Relaxed surfaces of BiGa9As5Ge2Si (P3m1)

Miller indices refer to the conventional cell with roughly a = 4.0 Å, c = 29.8 Å. A slab's termination, or an adsorbate's site, needn't be the most stable one. Unless it was free, the lattice is the bulk crystal's, which may come from another functional.

A (0001) slab (5 As, 1 Bi, 9 Ga, 2 Ge and 1 Si atoms), relaxed in r2SCAN with the first 11 atoms held:
18
Lattice="4.0796 0 0 -2.0398 3.533 0 0 0 40.9167" pbc="T T F"
Ga 2.04 1.178 11.655
As 2.04 1.178 14.104
Ga 0 0 14.905
As 0 0 17.353
Ga 0 2.355 18.152
As 0 2.355 20.599
Ga 2.04 1.178 21.397
As 2.04 1.178 23.845
Ga 0 0 24.654
Ge 0 0 27.13
Si 0 2.355 27.884
Bi 0 0 6.941
Ga 0 2.355 8.427
As 0 2.355 10.855
Ge 0 2.355 30.299
Ga 0 0 31.419
Ga 0 2.355 32.93
Ga 0 0 34.335

A (0001) slab (5 As, 1 Bi, 9 Ga, 2 Ge and 1 Si atoms), relaxed in RPBE with the first 13 atoms held:
18
Lattice="4.1857 0 0 -2.0928 3.6249 0 0 0 41.5717" pbc="T T F"
As 0 2.417 10.949
Ga 2.093 1.208 11.775
As 2.093 1.208 14.284
Ga 0 0 15.103
As 0 0 17.611
Ga 0 2.417 18.428
As 0 2.417 20.937
Ga 2.093 1.208 21.752
As 2.093 1.208 24.262
Ga 0 0 25.088
Ge 0 0 27.632
Si 0 2.417 28.398
Ge 0 2.417 30.901
Bi 0 0 6.946
Ga 0 2.417 8.464
Ga 0 0 32.034
Ga 0 2.417 33.591
Ga 0 0 35.08

A (0001) slab with H added as an adsorbate (15 As, 3 Bi, 27 Ga, 6 Ge, 1 H and 3 Si atoms), relaxed in RPBE with the first 45 atoms held:
55
Lattice="0 7.2498 0 -6.2785 3.6249 0 0 0 41.5717" pbc="T T F"
Bi 0 0 5.696
Bi -2.093 3.625 5.696
Bi -4.186 7.25 5.696
Ga -4.186 2.417 7.214
Ga 0 2.417 7.214
Ga -2.093 6.041 7.214
As -4.186 2.417 9.699
As 0 2.417 9.699
As -2.093 6.041 9.699
Ga -2.093 1.208 10.525
Ga -4.186 4.833 10.525
Ga 0 4.833 10.525
As -2.093 1.208 13.034
As -4.186 4.833 13.034
As 0 4.833 13.034
Ga 0 0 13.853
Ga -2.093 3.625 13.853
Ga -4.186 7.25 13.853
As 0 0 16.361
As -2.093 3.625 16.361
As -4.186 7.25 16.361
Ga -4.186 2.417 17.178
Ga 0 2.417 17.178
Ga -2.093 6.041 17.178
As -4.186 2.417 19.687
As 0 2.417 19.687
As -2.093 6.041 19.687
Ga -2.093 1.208 20.502
Ga -4.186 4.833 20.502
Ga 0 4.833 20.502
As -2.093 1.208 23.012
As -4.186 4.833 23.012
As 0 4.833 23.012
Ga 0 0 23.838
Ga -2.093 3.625 23.838
Ga -4.186 7.25 23.838
Ge 0 0 26.382
Ge -2.093 3.625 26.382
Ge -4.186 7.25 26.382
Si -4.186 2.417 27.148
Si 0 2.417 27.148
Si -2.093 6.041 27.148
Ge -4.186 2.417 29.651
Ge 0 2.417 29.651
Ge -2.093 6.041 29.651
Ga 0 -0.001 30.503
Ga -2.09 3.627 30.702
Ga -4.188 7.252 30.702
Ga -4.002 2.323 32.337
Ga 0 2.598 32.337
Ga -2.276 5.948 32.337
Ga 0 7.24 33.134
Ga -2.082 3.635 33.85
Ga -4.197 7.26 33.85
H 0 0.012 34.71

A (0001) slab (15 As, 3 Bi, 27 Ga, 6 Ge and 3 Si atoms), relaxed in RPBE with the first 45 atoms held:
54
Lattice="0 7.2498 0 -6.2785 3.6249 0 0 0 41.5717" pbc="T T F"
Bi 0 0 5.696
Bi -2.093 3.625 5.696
Bi -4.186 7.25 5.696
Ga -4.186 2.417 7.214
Ga 0 2.417 7.214
Ga -2.093 6.041 7.214
As -4.186 2.417 9.699
As 0 2.417 9.699
As -2.093 6.041 9.699
Ga -2.093 1.208 10.525
Ga -4.186 4.833 10.525
Ga 0 4.833 10.525
As -2.093 1.208 13.034
As -4.186 4.833 13.034
As 0 4.833 13.034
Ga 0 0 13.853
Ga -2.093 3.625 13.853
Ga -4.186 7.25 13.853
As 0 0 16.361
As -2.093 3.625 16.361
As -4.186 7.25 16.361
Ga -4.186 2.417 17.178
Ga 0 2.417 17.178
Ga -2.093 6.041 17.178
As -4.186 2.417 19.687
As 0 2.417 19.687
As -2.093 6.041 19.687
Ga -2.093 1.208 20.502
Ga -4.186 4.833 20.502
Ga 0 4.833 20.502
As -2.093 1.208 23.012
As -4.186 4.833 23.012
As 0 4.833 23.012
Ga 0 0 23.838
Ga -2.093 3.625 23.838
Ga -4.186 7.25 23.838
Ge 0 0 26.382
Ge -2.093 3.625 26.382
Ge -4.186 7.25 26.382
Si -4.186 2.417 27.148
Si 0 2.417 27.148
Si -2.093 6.041 27.148
Ge -4.186 2.417 29.651
Ge 0 2.417 29.651
Ge -2.093 6.041 29.651
Ga 0 0.007 30.762
Ga -2.097 3.624 30.776
Ga -4.182 7.249 30.776
Ga 0 2.439 32.348
Ga -2.063 6.032 32.349
Ga -4.215 9.657 32.349
Ga 0 0.047 33.822
Ga -2.13 3.604 33.824
Ga -4.148 7.228 33.824

A (0001) slab with OH added as an adsorbate (15 As, 3 Bi, 27 Ga, 6 Ge, 1 H, 1 O and 3 Si atoms), relaxed in RPBE with the first 45 atoms held:
56
Lattice="0 7.2498 0 -6.2785 3.6249 0 0 0 41.5717" pbc="T T F"
Bi 0 0 5.696
Bi -2.093 3.625 5.696
Bi -4.186 7.25 5.696
Ga -4.186 2.417 7.214
Ga 0 2.417 7.214
Ga -2.093 6.041 7.214
As -4.186 2.417 9.699
As 0 2.417 9.699
As -2.093 6.041 9.699
Ga -2.093 1.208 10.525
Ga -4.186 4.833 10.525
Ga 0 4.833 10.525
As -2.093 1.208 13.034
As -4.186 4.833 13.034
As 0 4.833 13.034
Ga 0 0 13.853
Ga -2.093 3.625 13.853
Ga -4.186 7.25 13.853
As 0 0 16.361
As -2.093 3.625 16.361
As -4.186 7.25 16.361
Ga -4.186 2.417 17.178
Ga 0 2.417 17.178
Ga -2.093 6.041 17.178
As -4.186 2.417 19.687
As 0 2.417 19.687
As -2.093 6.041 19.687
Ga -2.093 1.208 20.502
Ga -4.186 4.833 20.502
Ga 0 4.833 20.502
As -2.093 1.208 23.012
As -4.186 4.833 23.012
As 0 4.833 23.012
Ga 0 0 23.838
Ga -2.093 3.625 23.838
Ga -4.186 7.25 23.838
Ge 0 0 26.382
Ge -2.093 3.625 26.382
Ge -4.186 7.25 26.382
Si -4.186 2.417 27.148
Si 0 2.417 27.148
Si -2.093 6.041 27.148
Ge -4.186 2.417 29.651
Ge 0 2.417 29.651
Ge -2.093 6.041 29.651
Ga -2.086 3.559 30.426
Ga -0.015 0.018 30.488
Ga -4.203 7.252 30.463
Ga -0.165 2.531 32.391
Ga -2.663 8.305 32.41
Ga -1.402 5.189 32.481
Ga -4.311 3.331 32.583
O -3.146 4.734 33.453
H -3.631 5.499 33.818
Ga -0.439 7.356 33.776
Ga -5.067 8.132 33.832

A (0001) slab with OH added as an adsorbate (15 As, 3 Bi, 27 Ga, 6 Ge, 1 H, 1 O and 3 Si atoms), relaxed in RPBE with the first 45 atoms held:
56
Lattice="0 7.2498 0 -6.2785 3.6249 0 0 0 41.5717" pbc="T T F"
Bi 0 0 5.696
Bi -2.093 3.625 5.696
Bi -4.186 7.25 5.696
Ga -4.186 2.417 7.214
Ga 0 2.417 7.214
Ga -2.093 6.041 7.214
As -4.186 2.417 9.699
As 0 2.417 9.699
As -2.093 6.041 9.699
Ga -2.093 1.208 10.525
Ga -4.186 4.833 10.525
Ga 0 4.833 10.525
As -2.093 1.208 13.034
As -4.186 4.833 13.034
As 0 4.833 13.034
Ga 0 0 13.853
Ga -2.093 3.625 13.853
Ga -4.186 7.25 13.853
As 0 0 16.361
As -2.093 3.625 16.361
As -4.186 7.25 16.361
Ga -4.186 2.417 17.178
Ga 0 2.417 17.178
Ga -2.093 6.041 17.178
As -4.186 2.417 19.687
As 0 2.417 19.687
As -2.093 6.041 19.687
Ga -2.093 1.208 20.502
Ga -4.186 4.833 20.502
Ga 0 4.833 20.502
As -2.093 1.208 23.012
As -4.186 4.833 23.012
As 0 4.833 23.012
Ga 0 0 23.838
Ga -2.093 3.625 23.838
Ga -4.186 7.25 23.838
Ge 0 0 26.382
Ge -2.093 3.625 26.382
Ge -4.186 7.25 26.382
Si -4.186 2.417 27.148
Si 0 2.417 27.148
Si -2.093 6.041 27.148
Ge -4.186 2.417 29.651
Ge 0 2.417 29.651
Ge -2.093 6.041 29.651
Ga -2.076 3.599 30.19
Ga -4.199 7.278 30.19
Ga 0 0 30.496
Ga -1.613 4.858 32.509
Ga -2.878 7.048 32.509
Ga -2.97 2.53 32.571
Ga -5.573 7.037 32.571
Ga -0.589 1.249 32.866
Ga -5.491 9.741 32.866
O -6.242 3.646 34.422
H -5.525 4.06 34.934

A (0001) slab (15 As, 3 Bi, 27 Ga, 6 Ge and 3 Si atoms), relaxed in RPBE with the first 45 atoms held:
54
Lattice="0 7.2498 0 -6.2785 3.6249 0 0 0 41.5717" pbc="T T F"
Bi 0 0 5.696
Bi -2.093 3.625 5.696
Bi -4.186 7.25 5.696
Ga -4.186 2.417 7.214
Ga 0 2.417 7.214
Ga -2.093 6.041 7.214
As -4.186 2.417 9.699
As 0 2.417 9.699
As -2.093 6.041 9.699
Ga -2.093 1.208 10.525
Ga -4.186 4.833 10.525
Ga 0 4.833 10.525
As -2.093 1.208 13.034
As -4.186 4.833 13.034
As 0 4.833 13.034
Ga 0 0 13.853
Ga -2.093 3.625 13.853
Ga -4.186 7.25 13.853
As 0 0 16.361
As -2.093 3.625 16.361
As -4.186 7.25 16.361
Ga -4.186 2.417 17.178
Ga 0 2.417 17.178
Ga -2.093 6.041 17.178
As -4.186 2.417 19.687
As 0 2.417 19.687
As -2.093 6.041 19.687
Ga -2.093 1.208 20.502
Ga -4.186 4.833 20.502
Ga 0 4.833 20.502
As -2.093 1.208 23.012
As -4.186 4.833 23.012
As 0 4.833 23.012
Ga 0 0 23.838
Ga -2.093 3.625 23.838
Ga -4.186 7.25 23.838
Ge 0 0 26.382
Ge -2.093 3.625 26.382
Ge -4.186 7.25 26.382
Si -4.186 2.417 27.148
Si 0 2.417 27.148
Si -2.093 6.041 27.148
Ge -4.186 2.417 29.651
Ge 0 2.417 29.651
Ge -2.093 6.041 29.651
Ga -2.074 3.609 30.199
Ga -4.19 7.274 30.199
Ga 0 0 30.583
Ga -1.468 4.951 32.476
Ga -2.725 7.128 32.476
Ga -2.982 2.538 32.568
Ga -5.571 7.023 32.568
Ga -0.488 1.18 33.249
Ga -5.501 9.863 33.249

A (0001) slab with H added as an adsorbate (15 As, 3 Bi, 27 Ga, 6 Ge, 1 H and 3 Si atoms), relaxed in RPBE with the first 45 atoms held:
55
Lattice="0 7.2498 0 -6.2785 3.6249 0 0 0 41.5717" pbc="T T F"
Bi 0 0 5.696
Bi -2.093 3.625 5.696
Bi -4.186 7.25 5.696
Ga -4.186 2.417 7.214
Ga 0 2.417 7.214
Ga -2.093 6.041 7.214
As -4.186 2.417 9.699
As 0 2.417 9.699
As -2.093 6.041 9.699
Ga -2.093 1.208 10.525
Ga -4.186 4.833 10.525
Ga 0 4.833 10.525
As -2.093 1.208 13.034
As -4.186 4.833 13.034
As 0 4.833 13.034
Ga 0 0 13.853
Ga -2.093 3.625 13.853
Ga -4.186 7.25 13.853
As 0 0 16.361
As -2.093 3.625 16.361
As -4.186 7.25 16.361
Ga -4.186 2.417 17.178
Ga 0 2.417 17.178
Ga -2.093 6.041 17.178
As -4.186 2.417 19.687
As 0 2.417 19.687
As -2.093 6.041 19.687
Ga -2.093 1.208 20.502
Ga -4.186 4.833 20.502
Ga 0 4.833 20.502
As -2.093 1.208 23.012
As -4.186 4.833 23.012
As 0 4.833 23.012
Ga 0 0 23.838
Ga -2.093 3.625 23.838
Ga -4.186 7.25 23.838
Ge 0 0 26.382
Ge -2.093 3.625 26.382
Ge -4.186 7.25 26.382
Si -4.186 2.417 27.148
Si 0 2.417 27.148
Si -2.093 6.041 27.148
Ge -4.186 2.417 29.651
Ge 0 2.417 29.651
Ge -2.093 6.041 29.651
Ga -4.183 7.258 30.242
Ga -0.018 0.01 30.482
Ga -2.056 3.648 30.563
Ga -2.901 5.992 32.377
Ga -5.77 6.273 32.364
Ga -5.591 9.044 32.538
Ga -2.978 1.992 32.564
Ga -0.854 7.702 33.101
Ga -1.55 4.021 33.77
H -0.415 7.407 34.603

A (0001) slab with H added as an adsorbate (15 As, 3 Bi, 27 Ga, 6 Ge, 1 H and 3 Si atoms), relaxed in RPBE with the first 45 atoms held:
55
Lattice="0 7.2498 0 -6.2785 3.6249 0 0 0 41.5717" pbc="T T F"
Bi 0 0 5.696
Bi -2.093 3.625 5.696
Bi -4.186 7.25 5.696
Ga -4.186 2.417 7.214
Ga 0 2.417 7.214
Ga -2.093 6.041 7.214
As -4.186 2.417 9.699
As 0 2.417 9.699
As -2.093 6.041 9.699
Ga -2.093 1.208 10.525
Ga -4.186 4.833 10.525
Ga 0 4.833 10.525
As -2.093 1.208 13.034
As -4.186 4.833 13.034
As 0 4.833 13.034
Ga 0 0 13.853
Ga -2.093 3.625 13.853
Ga -4.186 7.25 13.853
As 0 0 16.361
As -2.093 3.625 16.361
As -4.186 7.25 16.361
Ga -4.186 2.417 17.178
Ga 0 2.417 17.178
Ga -2.093 6.041 17.178
As -4.186 2.417 19.687
As 0 2.417 19.687
As -2.093 6.041 19.687
Ga -2.093 1.208 20.502
Ga -4.186 4.833 20.502
Ga 0 4.833 20.502
As -2.093 1.208 23.012
As -4.186 4.833 23.012
As 0 4.833 23.012
Ga 0 0 23.838
Ga -2.093 3.625 23.838
Ga -4.186 7.25 23.838
Ge 0 0 26.382
Ge -2.093 3.625 26.382
Ge -4.186 7.25 26.382
Si -4.186 2.417 27.148
Si 0 2.417 27.148
Si -2.093 6.041 27.148
Ge -4.186 2.417 29.651
Ge 0 2.417 29.651
Ge -2.093 6.041 29.651
Ga -2.073 3.603 30.167
Ga -4.195 7.278 30.167
Ga -6.276 3.627 30.522
Ga -3.019 2.527 32.527
Ga -1.62 4.857 32.509
Ga -5.599 6.997 32.527
Ga -2.882 7.043 32.509
Ga -0.596 1.192 32.921
Ga -5.544 9.763 32.921
H -6.267 3.632 34.163

A (0001) slab (15 As, 3 Bi, 27 Ga, 6 Ge and 3 Si atoms), relaxed in RPBE with the first 45 atoms held:
54
Lattice="0 7.2498 0 -6.2785 3.6249 0 0 0 41.5717" pbc="T T F"
Bi 0 0 5.696
Bi -2.093 3.625 5.696
Bi -4.186 7.25 5.696
Ga -4.186 2.417 7.214
Ga 0 2.417 7.214
Ga -2.093 6.041 7.214
As -4.186 2.417 9.699
As 0 2.417 9.699
As -2.093 6.041 9.699
Ga -2.093 1.208 10.525
Ga -4.186 4.833 10.525
Ga 0 4.833 10.525
As -2.093 1.208 13.034
As -4.186 4.833 13.034
As 0 4.833 13.034
Ga 0 0 13.853
Ga -2.093 3.625 13.853
Ga -4.186 7.25 13.853
As 0 0 16.361
As -2.093 3.625 16.361
As -4.186 7.25 16.361
Ga -4.186 2.417 17.178
Ga 0 2.417 17.178
Ga -2.093 6.041 17.178
As -4.186 2.417 19.687
As 0 2.417 19.687
As -2.093 6.041 19.687
Ga -2.093 1.208 20.502
Ga -4.186 4.833 20.502
Ga 0 4.833 20.502
As -2.093 1.208 23.012
As -4.186 4.833 23.012
As 0 4.833 23.012
Ga 0 0 23.838
Ga -2.093 3.625 23.838
Ga -4.186 7.25 23.838
Ge 0 0 26.382
Ge -2.093 3.625 26.382
Ge -4.186 7.25 26.382
Si -4.186 2.417 27.148
Si 0 2.417 27.148
Si -2.093 6.041 27.148
Ge -4.186 2.417 29.651
Ge 0 2.417 29.651
Ge -2.093 6.041 29.651
Ga -4.194 7.244 30.414
Ga -6.264 10.857 30.436
Ga -2.086 3.583 30.531
Ga -2.079 7.494 32.329
Ga -6.106 5.668 32.43
Ga -4.261 9.316 32.455
Ga -3.493 5.017 32.589
Ga -0.624 5.042 32.606
Ga -2.025 2.935 33.788

A (0001) slab with OH added as an adsorbate (15 As, 3 Bi, 27 Ga, 6 Ge, 1 H, 1 O and 3 Si atoms), relaxed in RPBE with the first 45 atoms held:
56
Lattice="0 7.2498 0 -6.2785 3.6249 0 0 0 41.5717" pbc="T T F"
Bi 0 0 5.696
Bi -2.093 3.625 5.696
Bi -4.186 7.25 5.696
Ga -4.186 2.417 7.214
Ga 0 2.417 7.214
Ga -2.093 6.041 7.214
As -4.186 2.417 9.699
As 0 2.417 9.699
As -2.093 6.041 9.699
Ga -2.093 1.208 10.525
Ga -4.186 4.833 10.525
Ga 0 4.833 10.525
As -2.093 1.208 13.034
As -4.186 4.833 13.034
As 0 4.833 13.034
Ga 0 0 13.853
Ga -2.093 3.625 13.853
Ga -4.186 7.25 13.853
As 0 0 16.361
As -2.093 3.625 16.361
As -4.186 7.25 16.361
Ga -4.186 2.417 17.178
Ga 0 2.417 17.178
Ga -2.093 6.041 17.178
As -4.186 2.417 19.687
As 0 2.417 19.687
As -2.093 6.041 19.687
Ga -2.093 1.208 20.502
Ga -4.186 4.833 20.502
Ga 0 4.833 20.502
As -2.093 1.208 23.012
As -4.186 4.833 23.012
As 0 4.833 23.012
Ga 0 0 23.838
Ga -2.093 3.625 23.838
Ga -4.186 7.25 23.838
Ge 0 0 26.382
Ge -2.093 3.625 26.382
Ge -4.186 7.25 26.382
Si -4.186 2.417 27.148
Si 0 2.417 27.148
Si -2.093 6.041 27.148
Ge -4.186 2.417 29.651
Ge 0 2.417 29.651
Ge -2.093 6.041 29.651
Ga -2.081 3.653 30.162
Ga -0.029 7.222 30.53
Ga -4.156 7.272 30.475
Ga -3.476 3.423 32.375
Ga -0.535 3.543 32.399
Ga -4.512 5.783 32.724
Ga -0.946 0.959 32.906
Ga -5.766 9.426 32.94
Ga -3.503 8.059 33.351
O -0.129 7.036 34.437
H -0.844 6.64 34.966

A (0001) slab with OH added as an adsorbate (15 As, 3 Bi, 27 Ga, 6 Ge, 1 H, 1 O and 3 Si atoms), relaxed in RPBE with the first 45 atoms held:
56
Lattice="0 7.2498 0 -6.2785 3.6249 0 0 0 41.5717" pbc="T T F"
Bi 0 0 5.696
Bi -2.093 3.625 5.696
Bi -4.186 7.25 5.696
Ga -4.186 2.417 7.214
Ga 0 2.417 7.214
Ga -2.093 6.041 7.214
As -4.186 2.417 9.699
As 0 2.417 9.699
As -2.093 6.041 9.699
Ga -2.093 1.208 10.525
Ga -4.186 4.833 10.525
Ga 0 4.833 10.525
As -2.093 1.208 13.034
As -4.186 4.833 13.034
As 0 4.833 13.034
Ga 0 0 13.853
Ga -2.093 3.625 13.853
Ga -4.186 7.25 13.853
As 0 0 16.361
As -2.093 3.625 16.361
As -4.186 7.25 16.361
Ga -4.186 2.417 17.178
Ga 0 2.417 17.178
Ga -2.093 6.041 17.178
As -4.186 2.417 19.687
As 0 2.417 19.687
As -2.093 6.041 19.687
Ga -2.093 1.208 20.502
Ga -4.186 4.833 20.502
Ga 0 4.833 20.502
As -2.093 1.208 23.012
As -4.186 4.833 23.012
As 0 4.833 23.012
Ga 0 0 23.838
Ga -2.093 3.625 23.838
Ga -4.186 7.25 23.838
Ge 0 0 26.382
Ge -2.093 3.625 26.382
Ge -4.186 7.25 26.382
Si -4.186 2.417 27.148
Si 0 2.417 27.148
Si -2.093 6.041 27.148
Ge -4.186 2.417 29.651
Ge 0 2.417 29.651
Ge -2.093 6.041 29.651
Ga -4.196 7.282 30.136
Ga -2.08 3.608 30.385
Ga -0.005 0.009 30.51
Ga -5.652 7.044 32.404
Ga -2.792 7.044 32.38
Ga -1.713 4.765 32.825
Ga -0.593 1.271 32.937
Ga -2.968 2.522 32.881
Ga -5.533 9.716 32.855
O -6.238 3.65 34.436
H -5.485 4.039 34.915
